Relaxed structures: Ba2CuAuO4

One point defect at a time was put into Ba2CuAuO4: Cu vacancy; Cu interstitial. The perfect cell has 32 atoms. Its lattice was held, and the atoms relaxed.

Ba2CuAuO4 (P4/mmm), spin-polarized, relaxed in r2SCAN:
{"group": "P4/mmm", "cell": {"a": 3.826, "c": 9.218}, "sites": [["Au", "1d", 0.5, 0.5, 0.5], ["Ba", "2g", 0, 0, 0.2179], ["Cu", "1c", 0.5, 0.5, 0], ["O", "2f", 0, 0.5, 0], ["O", "2h", 0.5, 0.5, 0.2868]]}

A neutral Cu vacancy in Ba2CuAuO4 (P4/mmm), 32-atom cell, spin-polarized, relaxed in r2SCAN:
{"group": "I4/mmm", "cell": {"a": 7.651, "c": 18.435}, "sites": [["Au", "4d", 0, 0.5, 0.25], ["Au", "4e", 0, 0, 0.2562], ["Ba", "16m", 0.244, 0.244, 0.1057], ["Cu", "2b", 0, 0, 0.5], ["Cu", "4c", 0, 0.5, 0], ["O", "4e", 0, 0, 0.1512], ["O", "4e", 0, 0, 0.3616], ["O", "8g", 0, 0.5, 0.1446], ["O", "8i", 0, 0.2671, 0], ["O", "8j", 0, 0.2512, 0.5]]}

A neutral Cu vacancy in Ba2CuAuO4 (P4/mmm), 32-atom cell, spin-polarized, relaxed in PBEsol:
{"group": "I4/mmm", "cell": {"a": 7.6, "c": 18.253}, "sites": [["Au", "4d", 0, 0.5, 0.25], ["Au", "4e", 0, 0, 0.2443], ["Ba", "16m", 0.2441, 0.2441, 0.3946], ["Cu", "2a", 0, 0, 0], ["Cu", "4c", 0, 0.5, 0], ["O", "4e", 0, 0, 0.1382], ["O", "4e", 0, 0, 0.3499], ["O", "8g", 0, 0.5, 0.1441], ["O", "8i", 0, 0.2513, 0], ["O", "8j", 0, 0.2651, 0.5]]}

A neutral Cu interstitial in Ba2CuAuO4 (P4/mmm), 32-atom cell, spin-polarized, relaxed in r2SCAN:
{"group": "I4/mmm", "cell": {"a": 7.651, "c": 18.435}, "sites": [["Au", "8f", 0.25, 0.25, 0.25], ["Ba", "4e", 0, 0, 0.1514], ["Ba", "4e", 0, 0, 0.3907], ["Ba", "8g", 0, 0.5, 0.1116], ["Cu", "2a", 0, 0, 0], ["Cu", "8h", 0.2439, 0.2439, 0.5], ["O", "8i", 0, 0.2355, 0], ["O", "8j", 0, 0.2589, 0.5], ["O", "16m", 0.2478, 0.2478, 0.1416]]}

A neutral Cu interstitial in Ba2CuAuO4 (P4/mmm), 32-atom cell, spin-polarized, relaxed in PBEsol (doubtful):
{"group": "I4/mmm", "cell": {"a": 7.6, "c": 18.253}, "sites": [["Au", "8f", 0.25, 0.25, 0.25], ["Ba", "4e", 0, 0, 0.1514], ["Ba", "4e", 0, 0, 0.3911], ["Ba", "8g", 0, 0.5, 0.1111], ["Cu", "2a", 0, 0, 0], ["Cu", "8h", 0.2436, 0.2436, 0.5], ["O", "8i", 0, 0.2378, 0], ["O", "8j", 0, 0.26, 0.5], ["O", "16m", 0.2479, 0.2479, 0.1413]]}
